Relaxed structures from a DFT study of the 180° domain wall on (100) in tetragonal Pb0.833Ca0.167TiO3

They can include metastable forms and reference structures, such as a clean host or a free molecule. Learned potentials proposed many of the starting structures, and made any amorphous part.

The alloy with the wall at one place (Ca6O108Pb30Ti36), relaxed in r2SCAN+rVV10:
180
Lattice="8.4734 0 -0.0019 0 7.6979 0 -0.0075 0 34.6657" pbc="T T T"
Pb 4.055 0.021 0.011
Pb 8.317 0.02 0.007
O 2.308 1.928 0.026
O 6.273 2.026 0.032
O 6.273 5.707 0.032
O 2.308 5.805 0.026
Pb 4.08 3.87 0.075
Ca 8.168 3.869 0.086
O 0.126 1.969 1.747
O 0.126 5.766 1.747
O 2.296 0.018 1.927
O 6.428 0.018 1.924
Ti 1.907 1.959 1.914
Ti 6.147 1.972 1.942
O 2.203 3.867 1.919
Ti 1.907 5.777 1.914
Ti 6.147 5.764 1.942
O 6.618 3.867 1.96
O 4.375 2.133 2.084
O 4.375 5.602 2.084
O 2.211 1.952 3.849
Ca 3.708 3.867 3.846
O 2.211 5.783 3.849
Pb 3.84 0.019 3.857
Pb 8.086 0.018 3.876
O 6.593 1.946 3.863
Pb 8.143 3.868 3.872
O 6.593 5.789 3.863
O 4.356 2.023 5.679
O 4.356 5.712 5.679
O 2.366 0.018 5.8
O 6.438 0.018 5.766
O 0.153 1.891 5.824
Ti 1.924 1.935 5.781
Ti 6.115 1.954 5.758
O 2.258 3.867 5.786
O 6.532 3.867 5.756
O 0.153 5.844 5.824
Ti 1.924 5.799 5.781
Ti 6.115 5.781 5.758
Pb 8.103 0.018 7.681
O 2.318 1.921 7.705
O 6.443 1.93 7.684
Pb 3.852 3.867 7.692
Pb 8.088 3.867 7.694
O 2.318 5.814 7.705
O 6.443 5.804 7.684
Ca 3.75 0.018 7.773
O 2.224 0.018 9.627
O 6.528 0.018 9.61
O 4.352 1.813 9.575
Ti 1.89 1.938 9.613
Ti 6.111 1.923 9.61
O 0.123 1.978 9.575
O 2.295 3.867 9.613
O 6.447 3.867 9.624
O 0.123 5.757 9.575
Ti 1.89 5.796 9.612
Ti 6.111 5.812 9.61
O 4.352 5.922 9.575
Pb 3.846 0.019 11.548
O 6.521 1.934 11.544
Pb 8.053 3.868 11.508
O 6.521 5.8 11.544
Pb 8.076 0.019 11.574
O 2.213 1.954 11.565
Pb 3.798 3.868 11.597
O 2.213 5.781 11.565
O 4.358 1.996 13.44
O 4.358 5.739 13.44
O 2.329 0.018 13.474
O 6.435 0.018 13.496
Ti 1.872 1.917 13.508
Ti 6.121 1.946 13.496
O 2.175 3.868 13.523
O 6.563 3.867 13.456
Ti 1.873 5.818 13.508
Ti 6.12 5.789 13.496
O 0.118 1.786 13.635
O 0.119 5.949 13.635
Pb 3.909 0.019 15.38
Ca 7.897 0.019 15.42
O 2.353 1.882 15.407
O 6.412 1.971 15.414
Pb 3.833 3.868 15.429
Pb 8.084 3.869 15.413
O 6.413 5.762 15.414
O 2.353 5.853 15.407
O 0.129 1.671 17.17
O 2.074 3.867 17.239
O 0.131 6.064 17.17
O 6.275 0.018 17.286
Ti 1.898 1.902 17.315
Ti 1.899 5.836 17.315
O 2.425 0.019 17.409
Ti 6.112 1.992 17.36
O 6.619 3.867 17.368
Ti 6.111 5.748 17.36
O 4.337 2.172 17.527
O 4.337 5.564 17.525
Pb 8.261 0.024 19.146
O 6.451 1.845 19.242
O 1.985 2.085 19.237
Ca 3.88 3.871 19.242
O 1.986 5.646 19.237
O 6.452 5.885 19.242
Pb 4.279 0.024 19.264
Pb 0.067 3.874 19.341
O 4.031 2.035 21.022
O 4.031 5.699 21.023
O 1.997 0.018 21.123
O 6.158 3.867 21.115
O 6.135 0.018 21.215
Ti 2.241 1.929 21.155
Ti 6.5 1.966 21.17
O 8.292 1.97 21.208
O 1.895 3.867 21.213
Ti 2.242 5.81 21.155
Ti 6.499 5.773 21.169
O 8.292 5.763 21.209
Pb 0.319 0.021 23.138
Pb 4.572 0.02 23.116
O 1.907 1.927 23.107
O 6.131 1.961 23.115
Pb 0.339 3.87 23.097
Pb 4.56 3.869 23.101
O 1.907 5.806 23.107
O 6.131 5.772 23.116
O 6.058 0.018 25.022
Ti 2.278 1.937 25.048
O 4.04 1.987 25.025
O 1.849 3.867 25.038
O 4.04 5.747 25.025
Ti 2.279 5.799 25.048
O 1.942 0.018 25.055
O 8.263 1.786 25.144
Ti 6.504 1.93 25.061
O 6.206 3.867 25.065
Ti 6.504 5.805 25.061
O 8.263 5.947 25.144
Ca 0.435 0.019 26.963
Pb 4.501 0.019 26.978
O 1.935 1.938 26.968
O 6.088 1.916 26.963
Pb 0.312 3.868 26.966
Pb 4.549 3.868 26.977
O 1.935 5.796 26.968
O 6.088 5.818 26.963
O 8.286 1.783 28.748
O 8.286 5.951 28.748
O 1.934 0.018 28.902
O 6.082 0.018 28.868
Ti 2.254 1.943 28.887
Ti 6.534 1.921 28.877
O 4.021 1.985 28.941
O 1.83 3.867 28.902
O 6.223 3.867 28.87
O 4.021 5.75 28.941
Ti 2.254 5.792 28.887
Ti 6.534 5.815 28.877
Pb 0.311 0.019 30.789
Pb 4.571 0.019 30.824
O 1.821 1.942 30.826
O 6.238 1.924 30.813
Pb 4.588 3.868 30.813
O 1.821 5.793 30.826
O 6.238 5.81 30.813
Pb 0.311 3.868 30.899
O 4.055 1.864 32.671
O 6.138 3.867 32.721
O 4.055 5.87 32.671
O 1.873 0.018 32.777
O 6.302 0.018 32.805
Ti 2.26 1.943 32.752
Ti 6.499 1.964 32.781
O 1.999 3.867 32.756
Ti 2.261 5.794 32.753
Ti 6.499 5.772 32.781
O 8.291 2.097 32.936
O 8.291 5.638 32.935

The alloy with the wall at one place (Ca6O108Pb30Ti36), relaxed in r2SCAN+rVV10:
180
Lattice="8.4734 0 -0.0027 0 7.6979 0 -0.0108 -0.0001 34.6725" pbc="T T T"
O 2.069 1.981 0.008
Pb 8.236 3.867 0.048
O 2.07 5.75 0.008
Ca 3.845 3.867 0.09
O 4.371 2.076 1.744
O 4.371 5.655 1.745
O 2.298 0.017 1.913
O 6.385 0.017 1.926
O 0.11 1.911 1.948
Ti 1.888 1.939 1.918
Ti 6.147 1.945 1.879
O 2.233 3.866 1.94
O 6.576 3.866 1.905
O 0.11 5.82 1.948
Ti 1.888 5.793 1.918
Ti 6.147 5.787 1.879
O 6.485 1.963 3.845
Pb 8.059 3.866 3.839
O 6.485 5.769 3.845
Pb 3.836 0.017 3.874
Pb 8.051 0.017 3.863
O 2.272 1.926 3.867
Pb 3.823 3.866 3.864
O 2.272 5.806 3.867
O 2.347 0.017 5.786
O 6.447 0.017 5.785
Ti 1.889 1.922 5.808
Ti 6.121 1.939 5.789
O 4.359 1.985 5.774
O 2.186 3.866 5.8
O 6.558 3.866 5.792
O 4.359 5.746 5.774
Ti 1.889 5.81 5.808
Ti 6.121 5.793 5.789
O 0.132 1.785 5.897
O 0.132 5.947 5.897
Pb 3.898 0.017 7.725
Ca 7.962 0.018 7.696
O 2.31 1.912 7.712
O 6.463 1.939 7.712
Pb 3.851 3.866 7.722
Pb 8.086 3.866 7.707
O 2.31 5.82 7.712
O 6.463 5.793 7.712
O 0.116 1.786 9.494
O 0.116 5.945 9.494
O 2.31 0.017 9.638
O 6.471 0.017 9.626
Ti 1.867 1.926 9.623
Ti 6.142 1.936 9.632
O 2.187 3.866 9.6
Ti 1.867 5.808 9.623
Ti 6.143 5.797 9.632
O 4.375 1.984 9.686
O 6.561 3.866 9.658
O 4.376 5.747 9.687
Pb 8.094 0.02 11.513
Pb 3.813 0.021 11.572
O 6.583 1.908 11.566
O 2.166 1.962 11.566
Pb 3.821 3.872 11.552
Pb 8.067 3.869 11.612
O 2.166 5.766 11.566
O 6.584 5.823 11.566
O 4.361 1.858 13.445
O 6.446 3.866 13.421
O 4.363 5.87 13.442
O 2.163 0.016 13.478
Ti 6.144 1.936 13.513
Ti 1.893 1.991 13.534
O 2.311 3.866 13.532
Ti 1.891 5.75 13.535
Ti 6.146 5.803 13.512
O 6.577 0.017 13.565
O 0.117 2.103 13.712
O 0.116 5.629 13.712
Pb 3.957 0.029 15.326
Pb 8.398 0.031 15.388
O 2.261 1.857 15.42
O 6.275 2.077 15.418
O 6.268 5.646 15.419
O 2.269 5.865 15.419
Pb 4.233 3.885 15.501
Ca 8.148 3.874 15.457
O 8.282 1.877 17.216
O 1.69 3.866 17.196
O 8.282 5.854 17.213
O 6.09 0.017 17.279
Ti 6.488 1.931 17.34
Ti 6.49 5.81 17.341
O 2.063 0.015 17.422
Ti 2.228 2.006 17.354
O 6.315 3.866 17.399
Ti 2.227 5.739 17.354
O 4.005 2.224 17.505
O 4.005 5.506 17.505
Pb 0.327 0.021 19.257
Pb 4.53 0.021 19.257
O 6.167 1.91 19.265
O 1.812 2.025 19.265
Pb 0.218 3.869 19.271
Ca 4.698 3.869 19.253
O 1.812 5.704 19.265
O 6.17 5.82 19.264
O 1.975 0.017 21.116
O 4.036 2.034 21.087
O 4.036 5.698 21.087
O 6.01 0.017 21.232
Ti 6.466 1.927 21.194
O 8.238 1.885 21.226
Ti 2.277 1.96 21.167
O 1.849 3.866 21.224
O 6.149 3.866 21.18
Ti 2.277 5.773 21.166
Ti 6.466 5.806 21.194
O 8.238 5.846 21.226
Pb 0.293 0.017 23.087
O 1.954 1.886 23.092
O 6.072 1.929 23.117
Pb 0.294 3.867 23.102
Pb 4.541 3.866 23.098
O 1.954 5.845 23.092
O 6.072 5.803 23.117
Ca 4.634 0.017 23.188
O 1.859 0.017 25.049
O 6.166 0.017 25.03
O 4.038 1.811 24.988
Ti 2.279 1.921 25.018
Ti 6.501 1.937 25.023
O 8.268 1.973 24.982
O 1.943 3.866 25.006
O 6.098 3.866 25.035
Ti 2.279 5.811 25.018
Ti 6.501 5.796 25.023
O 8.268 5.758 24.982
O 4.038 5.921 24.987
Pb 0.337 3.866 26.92
Pb 0.313 0.017 26.982
Pb 4.548 0.017 26.961
O 6.176 1.94 26.976
O 1.868 1.955 26.954
Pb 4.59 3.866 27.007
O 1.868 5.777 26.954
O 6.176 5.792 26.976
O 1.948 0.017 28.883
O 6.066 0.017 28.906
Ti 2.267 1.942 28.902
Ti 6.516 1.922 28.917
O 4.03 1.996 28.852
O 1.83 3.866 28.892
O 6.213 3.866 28.912
O 4.03 5.735 28.852
Ti 2.267 5.79 28.902
Ti 6.516 5.81 28.917
O 8.271 1.791 29.045
O 8.27 5.94 29.045
Ca 0.472 0.017 30.827
Pb 4.49 0.017 30.793
O 1.979 1.933 30.825
O 6.037 1.912 30.817
Pb 0.301 3.867 30.832
O 1.978 5.798 30.825
O 6.037 5.819 30.817
Pb 4.531 3.866 30.854
O 8.265 1.653 32.563
O 8.265 6.078 32.563
Ti 6.492 1.909 32.718
O 1.812 3.866 32.745
O 6.413 3.866 32.697
Ti 6.491 5.824 32.718
O 2.145 0.017 32.767
O 5.965 0.017 32.777
Ti 2.273 1.968 32.757
Ti 2.273 5.764 32.757
O 4.055 2.173 32.909
O 4.055 5.558 32.908
Pb 8.376 0.019 34.616
Pb 4.075 0.018 34.654
O 6.526 1.945 34.661
O 6.525 5.786 34.661

The alloy with the wall at one place (Ca6O108Pb30Ti36), relaxed in r2SCAN+rVV10:
180
Lattice="8.4734 0 0 0 7.6979 0 -0.022 -0.0001 34.6725" pbc="T T T"
O 2.074 1.975 0.009
Pb 8.234 3.87 0.05
O 2.075 5.759 0.009
Ca 3.85 3.869 0.091
O 4.375 2.08 1.747
O 4.375 5.656 1.748
O 2.301 0.019 1.92
O 6.388 0.019 1.93
O 0.112 1.912 1.948
Ti 1.889 1.942 1.92
Ti 6.151 1.947 1.881
O 2.234 3.868 1.935
O 6.581 3.868 1.906
O 0.112 5.823 1.948
Ti 1.889 5.795 1.919
Ti 6.15 5.79 1.881
O 6.491 1.968 3.848
Pb 8.063 3.868 3.843
O 6.491 5.767 3.848
Pb 3.839 0.019 3.87
Pb 8.051 0.019 3.872
O 2.272 1.933 3.87
Pb 3.825 3.868 3.866
O 2.272 5.802 3.87
O 2.363 0.019 5.779
O 6.437 0.019 5.781
Ti 1.897 1.922 5.813
Ti 6.12 1.945 5.793
O 4.359 1.998 5.773
O 2.183 3.868 5.818
O 6.569 3.868 5.794
O 4.359 5.737 5.773
Ti 1.897 5.814 5.813
Ti 6.12 5.791 5.793
O 0.139 1.782 5.91
O 0.139 5.954 5.91
Pb 3.91 0.019 7.718
Ca 7.938 0.019 7.696
O 2.331 1.893 7.715
O 6.452 1.942 7.714
Pb 3.834 3.868 7.739
Pb 8.099 3.868 7.708
O 2.331 5.842 7.715
O 6.452 5.793 7.714
O 0.112 1.686 9.476
O 0.112 6.05 9.476
O 6.379 0.019 9.638
Ti 1.881 1.908 9.634
Ti 6.171 1.974 9.646
O 2.071 3.868 9.575
O 6.584 3.868 9.647
Ti 1.881 5.83 9.635
Ti 6.171 5.764 9.646
O 2.395 0.019 9.688
O 4.376 2.047 9.751
O 4.377 5.688 9.75
Pb 8.269 0.021 11.439
Pb 4.257 0.022 11.507
O 6.463 1.892 11.583
O 1.907 1.982 11.564
Pb 4.16 3.872 11.638
O 1.908 5.752 11.564
O 6.462 5.841 11.583
Pb 0.132 3.87 11.713
O 4.016 1.841 13.368
O 4.016 5.894 13.368
O 1.814 0.019 13.504
Ti 2.226 1.914 13.495
Ti 6.496 1.983 13.515
O 1.999 3.868 13.491
O 5.992 3.868 13.453
Ti 2.225 5.824 13.495
Ti 6.496 5.756 13.515
O 6.285 0.018 13.581
O 8.264 2.191 13.689
O 8.264 5.545 13.689
Pb 4.561 0.019 15.387
O 1.98 1.958 15.431
O 6.008 1.985 15.422
Ca 0.444 3.868 15.44
O 6.008 5.75 15.422
O 1.98 5.778 15.431
Pb 0.304 0.02 15.453
Pb 4.467 3.869 15.453
O 8.251 2.051 17.184
O 8.251 5.685 17.184
O 6.142 0.019 17.301
Ti 6.49 1.972 17.329
O 6.094 3.868 17.349
Ti 6.49 5.764 17.329
O 1.892 0.019 17.36
Ti 2.268 1.966 17.354
O 1.87 3.868 17.364
Ti 2.268 5.769 17.354
O 4.023 2.053 17.496
O 4.023 5.683 17.496
Pb 0.302 0.018 19.284
Pb 4.555 0.019 19.252
O 6.185 1.949 19.254
O 1.809 1.95 19.266
Pb 0.252 3.867 19.252
Ca 4.662 3.868 19.26
O 1.808 5.786 19.266
O 6.185 5.787 19.254
O 4.038 2.013 21.089
O 4.038 5.723 21.089
O 1.945 0.019 21.166
O 6.045 0.019 21.212
Ti 6.473 1.937 21.188
O 8.244 1.905 21.232
Ti 2.279 1.954 21.164
O 1.877 3.868 21.169
O 6.125 3.868 21.185
Ti 2.278 5.782 21.164
Ti 6.473 5.798 21.188
O 8.244 5.831 21.232
Pb 0.292 0.019 23.088
O 1.951 1.922 23.091
O 6.078 1.928 23.111
Pb 0.308 3.868 23.096
Pb 4.541 3.868 23.098
O 1.951 5.813 23.091
O 6.078 5.807 23.111
Ca 4.649 0.019 23.173
O 1.861 0.019 25.027
O 6.171 0.019 25.028
O 4.041 1.81 24.981
Ti 2.283 1.924 25.015
Ti 6.504 1.939 25.02
O 8.27 1.981 24.985
O 1.95 3.868 25.026
O 6.096 3.868 25.029
Ti 2.283 5.812 25.015
Ti 6.504 5.797 25.02
O 8.27 5.755 24.985
O 4.041 5.926 24.981
Pb 0.341 3.868 26.917
Pb 0.316 0.02 26.98
Pb 4.552 0.02 26.956
O 1.873 1.944 26.953
O 6.178 1.943 26.973
Pb 4.594 3.869 27.006
O 1.873 5.791 26.953
O 6.178 5.792 26.973
O 1.95 0.019 28.89
O 6.069 0.019 28.903
Ti 2.27 1.944 28.901
Ti 6.519 1.924 28.916
O 4.033 1.997 28.852
O 1.834 3.868 28.884
O 6.216 3.868 28.912
O 4.033 5.738 28.853
Ti 2.27 5.793 28.901
Ti 6.519 5.813 28.916
O 8.273 1.793 29.045
O 8.273 5.942 29.045
Ca 0.475 0.019 30.827
Pb 4.493 0.02 30.792
O 1.98 1.941 30.825
O 6.042 1.913 30.816
Pb 0.305 3.869 30.832
O 1.98 5.794 30.825
O 6.042 5.822 30.816
Pb 4.534 3.869 30.852
O 8.267 1.655 32.567
O 8.266 6.081 32.567
Ti 6.493 1.911 32.718
O 6.416 3.868 32.698
Ti 6.493 5.827 32.718
O 2.147 0.019 32.761
O 5.968 0.019 32.778
Ti 2.275 1.971 32.757
O 1.814 3.868 32.753
Ti 2.276 5.766 32.758
O 4.057 2.175 32.908
O 4.058 5.561 32.907
Pb 8.369 0.021 34.617
Pb 4.063 0.021 34.656
O 6.516 1.947 34.662
O 6.515 5.787 34.662

The alloy with the wall at one place (Ca6O108Pb30Ti36), relaxed in r2SCAN+rVV10:
180
Lattice="8.4734 0 0 0 7.6979 0 -0.022 -0.0001 34.6725" pbc="T T T"
O 2.073 1.977 0.009
O 2.073 5.758 0.009
Ca 3.843 3.867 0.091
Pb 8.235 3.868 0.052
O 4.37 2.078 1.746
O 4.37 5.657 1.747
O 2.3 0.018 1.916
O 6.384 0.018 1.927
O 0.11 1.912 1.948
Ti 1.888 1.94 1.919
Ti 6.145 1.947 1.88
O 2.231 3.867 1.94
O 6.576 3.867 1.905
O 0.11 5.823 1.948
Ti 1.888 5.795 1.919
Ti 6.145 5.788 1.88
O 6.484 1.968 3.847
Pb 8.057 3.867 3.845
O 6.484 5.767 3.847
Pb 3.835 0.018 3.879
Pb 8.05 0.018 3.868
O 2.27 1.923 3.87
Pb 3.822 3.867 3.868
O 2.27 5.811 3.87
O 2.345 0.018 5.799
O 6.446 0.018 5.78
Ti 1.888 1.924 5.811
Ti 6.12 1.94 5.792
O 4.359 1.99 5.778
O 2.187 3.867 5.794
O 6.557 3.867 5.801
O 4.359 5.745 5.778
Ti 1.888 5.81 5.811
Ti 6.12 5.795 5.792
O 0.131 1.786 5.9
O 0.131 5.948 5.9
Pb 3.899 0.018 7.732
Ca 7.961 0.018 7.705
O 2.307 1.931 7.717
O 6.462 1.927 7.715
Pb 3.85 3.867 7.725
Pb 8.087 3.867 7.715
O 2.307 5.803 7.717
O 6.462 5.808 7.715
O 0.116 1.79 9.498
O 0.116 5.945 9.498
O 2.317 0.018 9.618
Ti 1.867 1.921 9.627
Ti 6.14 1.94 9.635
O 2.182 3.867 9.642
O 6.557 3.867 9.638
Ti 1.867 5.813 9.627
Ti 6.14 5.795 9.635
O 6.471 0.018 9.653
O 4.373 1.977 9.687
O 4.373 5.758 9.687
Pb 8.084 0.018 11.531
Pb 3.821 0.018 11.586
O 2.166 1.908 11.576
O 6.572 1.948 11.571
Pb 3.832 3.867 11.553
Pb 8.077 3.867 11.624
O 2.166 5.826 11.576
O 6.572 5.787 11.571
O 4.362 1.897 13.446
O 4.362 5.837 13.446
O 6.563 0.018 13.485
Ti 6.126 1.938 13.509
Ti 1.874 1.974 13.527
O 2.327 3.867 13.454
O 6.451 3.867 13.498
Ti 1.874 5.761 13.527
Ti 6.127 5.796 13.509
O 2.171 0.018 13.591
O 0.122 2.103 13.668
O 0.122 5.631 13.668
Pb 3.801 0.019 15.437
Pb 8.088 0.019 15.438
O 6.428 1.932 15.424
O 2.339 2.055 15.431
Pb 3.927 3.868 15.424
Ca 7.927 3.867 15.437
O 2.339 5.68 15.431
O 6.428 5.802 15.424
O 2.081 0.018 17.206
O 0.14 2.208 17.203
O 0.14 5.526 17.203
Ti 1.921 1.999 17.348
O 6.316 3.867 17.32
Ti 1.921 5.737 17.347
O 6.542 0.018 17.383
Ti 6.109 1.926 17.353
Ti 6.109 5.809 17.353
O 4.322 1.889 17.474
O 4.322 5.846 17.474
O 2.432 3.867 17.551
Ca 4.467 3.868 19.242
Pb 8.311 3.868 19.186
Pb 0.08 0.019 19.305
Pb 4.144 0.019 19.328
O 1.914 1.76 19.276
O 6.35 2.051 19.264
O 6.35 5.683 19.264
O 1.914 5.974 19.276
O 4.05 2.145 20.995
O 4.05 5.59 20.995
Ti 2.272 1.986 21.146
O 1.809 3.867 21.089
Ti 2.272 5.749 21.146
O 5.934 0.018 21.159
O 8.245 1.765 21.22
Ti 6.451 1.912 21.194
O 6.242 3.867 21.246
Ti 6.451 5.823 21.194
O 8.245 5.969 21.22
O 2.197 0.018 21.35
Pb 0.328 0.018 23.093
O 6.052 1.887 23.108
O 1.954 2.02 23.097
Pb 0.309 3.867 23.093
Pb 4.553 3.867 23.096
O 1.954 5.714 23.097
O 6.052 5.847 23.108
Ca 4.586 0.018 23.198
O 1.904 0.018 24.983
O 6.146 0.018 25.047
O 4.04 1.836 24.988
Ti 2.28 1.936 25.016
Ti 6.497 1.932 25.018
O 8.264 1.964 24.977
O 6.109 3.867 25.004
Ti 2.28 5.799 25.016
Ti 6.497 5.803 25.018
O 8.264 5.77 24.977
O 4.04 5.898 24.988
O 1.926 3.867 25.085
Pb 0.331 3.867 26.921
Pb 0.314 0.018 26.983
Pb 4.543 0.018 26.96
O 1.862 1.92 26.956
O 6.177 1.953 26.97
Pb 4.592 3.867 27
O 1.862 5.815 26.956
O 6.177 5.782 26.97
O 4.029 1.999 28.849
O 4.029 5.736 28.849
O 1.948 0.018 28.906
O 6.061 0.018 28.893
Ti 2.266 1.942 28.899
Ti 6.514 1.923 28.915
O 1.829 3.867 28.871
O 6.214 3.867 28.918
Ti 2.266 5.793 28.899
Ti 6.514 5.811 28.915
O 8.268 1.786 29.045
O 8.268 5.948 29.045
Ca 0.472 0.018 30.829
Pb 4.488 0.018 30.793
O 1.975 1.949 30.825
O 6.037 1.907 30.814
Pb 0.303 3.867 30.832
O 1.975 5.785 30.825
O 6.037 5.827 30.814
Pb 4.532 3.867 30.852
O 8.264 1.655 32.567
O 8.263 6.08 32.567
Ti 6.49 1.91 32.717
O 6.412 3.867 32.691
Ti 6.49 5.825 32.717
O 2.144 0.018 32.758
O 5.965 0.018 32.779
Ti 2.272 1.97 32.756
O 1.808 3.867 32.756
Ti 2.272 5.764 32.756
O 4.053 2.176 32.906
O 4.054 5.558 32.906
Pb 8.358 0.019 34.619
Pb 4.056 0.019 34.658
O 6.513 1.948 34.662
O 6.513 5.786 34.662

The alloy with the wall at one place (Ca6O108Pb30Ti36), relaxed in r2SCAN+rVV10:
180
Lattice="8.4734 0 0 0 7.6979 0 -0.022 -0.0001 34.6725" pbc="T T T"
O 2.069 1.978 0.008
O 2.069 5.755 0.008
Ca 3.842 3.867 0.091
Pb 8.231 3.868 0.051
O 4.369 2.077 1.746
O 4.369 5.657 1.746
O 2.295 0.018 1.916
O 6.385 0.018 1.923
O 0.108 1.913 1.947
Ti 1.886 1.94 1.919
Ti 6.145 1.946 1.88
O 2.231 3.867 1.939
O 6.574 3.867 1.906
O 0.108 5.821 1.947
Ti 1.886 5.795 1.919
Ti 6.145 5.788 1.88
O 6.484 1.966 3.846
Pb 8.057 3.867 3.845
O 6.484 5.768 3.846
Pb 3.835 0.018 3.877
Pb 8.051 0.018 3.87
O 2.27 1.926 3.868
Pb 3.822 3.867 3.867
O 2.27 5.808 3.868
O 2.348 0.018 5.792
O 6.448 0.018 5.779
Ti 1.891 1.923 5.81
Ti 6.121 1.939 5.792
O 4.36 1.988 5.777
O 2.188 3.867 5.799
O 6.557 3.867 5.799
O 4.36 5.746 5.777
Ti 1.891 5.81 5.81
Ti 6.121 5.795 5.792
O 0.133 1.785 5.898
O 0.133 5.949 5.898
Pb 3.902 0.018 7.731
Ca 7.963 0.018 7.705
O 2.311 1.92 7.715
O 6.464 1.927 7.713
Pb 3.852 3.867 7.727
Pb 8.091 3.867 7.713
O 2.311 5.814 7.715
O 6.464 5.807 7.713
O 0.12 1.788 9.495
O 0.12 5.946 9.495
O 2.32 0.018 9.631
Ti 1.87 1.922 9.625
Ti 6.146 1.94 9.635
O 2.184 3.867 9.62
O 6.566 3.867 9.639
Ti 1.87 5.812 9.625
Ti 6.146 5.794 9.635
O 6.473 0.018 9.653
O 4.379 1.983 9.687
O 4.379 5.751 9.687
Pb 8.086 0.018 11.533
Pb 3.832 0.018 11.582
O 2.169 1.937 11.573
O 6.582 1.947 11.571
Pb 3.829 3.867 11.558
Pb 8.087 3.867 11.62
O 2.169 5.797 11.573
O 6.582 5.787 11.571
O 4.371 1.904 13.431
O 4.371 5.83 13.431
O 2.21 0.018 13.537
O 6.552 0.018 13.49
Ti 6.134 1.945 13.509
Ti 1.885 1.966 13.526
O 2.319 3.867 13.506
O 6.477 3.867 13.493
Ti 1.885 5.768 13.526
Ti 6.133 5.79 13.509
O 0.132 2.092 13.675
O 0.132 5.642 13.675
Pb 3.852 0.018 15.399
Pb 8.069 0.018 15.446
O 6.415 1.949 15.43
O 2.369 1.963 15.423
Pb 3.912 3.867 15.449
Ca 7.977 3.867 15.419
O 2.369 5.771 15.423
O 6.415 5.785 15.43
O 0.128 2.035 17.179
O 0.128 5.699 17.178
O 2.261 0.018 17.301
Ti 1.884 1.961 17.328
O 2.265 3.867 17.338
O 6.554 3.867 17.329
Ti 1.884 5.773 17.328
O 6.479 0.018 17.392
Ti 6.142 1.978 17.364
Ti 6.141 5.756 17.364
O 4.383 2.074 17.515
O 4.383 5.661 17.515
Pb 3.875 0.019 19.224
Ca 3.708 3.867 19.24
Pb 8.063 0.019 19.314
O 2.172 1.928 19.253
O 6.625 2.006 19.27
Pb 8.162 3.868 19.256
O 6.625 5.728 19.27
O 2.171 5.806 19.253
O 4.343 2.199 20.976
O 4.343 5.534 20.975
O 6.27 0.018 21.065
O 2.502 0.018 21.241
Ti 1.97 1.909 21.187
Ti 6.101 1.974 21.174
O 2.122 3.867 21.199
Ti 1.97 5.827 21.187
Ti 6.101 5.762 21.174
O 0.173 1.787 21.316
O 6.625 3.867 21.292
O 0.173 5.946 21.318
Pb 4.127 3.871 23.037
O 6.054 1.8 23.087
O 2.281 1.928 23.108
Pb 0.061 3.87 23.054
O 2.284 5.804 23.108
O 6.05 5.932 23.087
Ca 4.279 0.02 23.218
Pb 8.409 0.022 23.173
O 8.224 2.004 24.866
O 8.224 5.729 24.865
O 1.854 0.018 25.004
Ti 2.291 1.921 25.022
Ti 6.424 1.954 24.996
O 1.988 3.867 25.044
O 6.077 3.867 24.957
Ti 2.291 5.815 25.023
Ti 6.423 5.783 24.997
O 6.176 0.018 25.074
O 4.067 1.806 25.088
O 4.067 5.927 25.089
Pb 0.323 3.867 26.896
Pb 0.295 0.019 26.987
Pb 4.548 0.02 26.983
O 1.814 1.933 26.954
O 6.209 1.978 26.974
Pb 4.58 3.868 27.014
O 1.814 5.801 26.954
O 6.21 5.755 26.974
O 4.011 2.003 28.832
O 4.011 5.731 28.831
O 1.933 0.018 28.887
O 6.072 0.018 28.894
Ti 2.246 1.944 28.899
Ti 6.52 1.927 28.913
O 1.809 3.867 28.869
O 6.215 3.867 28.942
Ti 2.246 5.79 28.899
Ti 6.52 5.808 28.913
O 8.272 1.789 29.058
O 8.272 5.945 29.059
Ca 0.468 0.018 30.832
Pb 4.486 0.018 30.791
O 1.976 1.943 30.823
O 6.025 1.902 30.814
Pb 0.293 3.867 30.837
Pb 4.529 3.867 30.849
O 1.976 5.79 30.823
O 6.025 5.832 30.814
O 8.257 1.655 32.562
O 8.257 6.079 32.562
Ti 6.484 1.91 32.715
O 6.407 3.867 32.686
Ti 6.483 5.825 32.715
O 2.142 0.018 32.758
O 5.957 0.018 32.782
Ti 2.271 1.97 32.757
O 1.807 3.867 32.752
Ti 2.271 5.764 32.757
O 4.052 2.175 32.909
O 4.052 5.559 32.909
Pb 8.353 0.019 34.622
Pb 4.057 0.019 34.657
O 6.511 1.95 34.66
O 6.511 5.783 34.66
